Relaxed surfaces of KGd2S2H2 (P63/mmc)

Miller indices refer to the conventional cell with roughly a = 4.0 Å, c = 20.8 Å. A slab's termination, or an adsorbate's site, needn't be the most stable one. Unless it was free, the lattice is the bulk crystal's, which may come from another functional.

A (0001) slab with K beyond the crystal's formula (4 Gd, 4 H, 3 K and 4 S atoms, net moment 29.1 μB), relaxed in r2SCAN:
15
Lattice="3.9596 0 0 -1.9798 3.4291 0 0 0 36.4407" pbc="T T F"
K 0 2.286 7.903
S 0 0 9.938
Gd 1.98 1.143 11.521
H 0 2.286 12.227
H 1.98 1.143 13.752
Gd 0 2.286 14.493
S 0 0 16.021
K 1.98 1.143 18.22
S 0 0 20.42
Gd 0 2.286 21.948
H 1.98 1.143 22.689
H 0 2.286 24.214
Gd 1.98 1.143 24.92
S 0 0 26.503
K 0 2.286 28.538

A (0001) slab (8 Gd, 8 H, 4 K and 8 S atoms, net moment 59.5 μB), relaxed in r2SCAN:
28
Lattice="3.9596 0 0 0 6.8583 0 0 0 36.4407" pbc="T T F"
K 1.98 5.699 8.03
S 1.98 3.437 10
S 0 6.852 9.971
Gd 1.98 1.16 11.468
Gd 0 4.557 11.492
H 0 2.275 12.244
H 1.98 5.73 12.254
H 1.98 1.146 13.74
H 0 4.572 13.758
Gd 0 2.286 14.495
Gd 1.98 5.719 14.497
S 0 0.003 16.024
S 1.98 3.429 16.021
K 1.98 1.144 18.221
K 0 4.573 18.22
S 0 0 20.42
S 1.98 3.432 20.417
Gd 0 2.29 21.944
Gd 1.98 5.715 21.946
H 1.98 1.143 22.683
H 0 4.575 22.7
H 0 2.301 24.186
H 1.98 5.704 24.196
Gd 1.98 1.128 24.949
Gd 0 4.59 24.973
S 0 0.007 26.44
S 1.98 3.423 26.469
K 0 2.27 28.41
